Relaxed surfaces of RaNiO3 (P63/mmc)

Miller indices refer to the conventional cell with roughly a = 5.8 Å, c = 4.8 Å. A slab's termination, or an adsorbate's site, needn't be the most stable one. Unless it was free, the lattice is the bulk crystal's, which may come from another functional.

A (10-10) slab (6 Ni, 18 O and 6 Ra atoms), relaxed in r2SCAN:
30
Lattice="4.8028 0 0 0 5.7993 0 0 0 29.313" pbc="T T F"
Ra 1.201 0 8.148
O 1.201 2.9 8.197
O 3.602 1.634 8.908
O 3.602 4.165 8.908
Ni 2.408 2.9 9.599
Ni 4.797 2.9 9.599
O 1.201 1.642 10.323
O 1.201 4.157 10.323
O 3.602 2.9 11.062
Ra 3.602 0 11.345
Ra 1.201 2.9 12.958
O 1.201 0 13.218
O 3.602 1.245 13.945
O 3.602 4.554 13.945
Ni 0 0 14.657
Ni 2.401 0 14.657
O 1.201 1.245 15.368
O 1.201 4.554 15.368
O 3.602 0 16.095
Ra 3.602 2.9 16.355
Ra 1.201 0 17.968
O 1.201 2.9 18.252
O 3.602 1.642 18.99
O 3.602 4.157 18.99
Ni 0.006 2.9 19.714
Ni 2.395 2.9 19.714
O 1.201 1.634 20.405
O 1.201 4.165 20.405
O 3.602 2.9 21.116
Ra 3.602 0 21.165
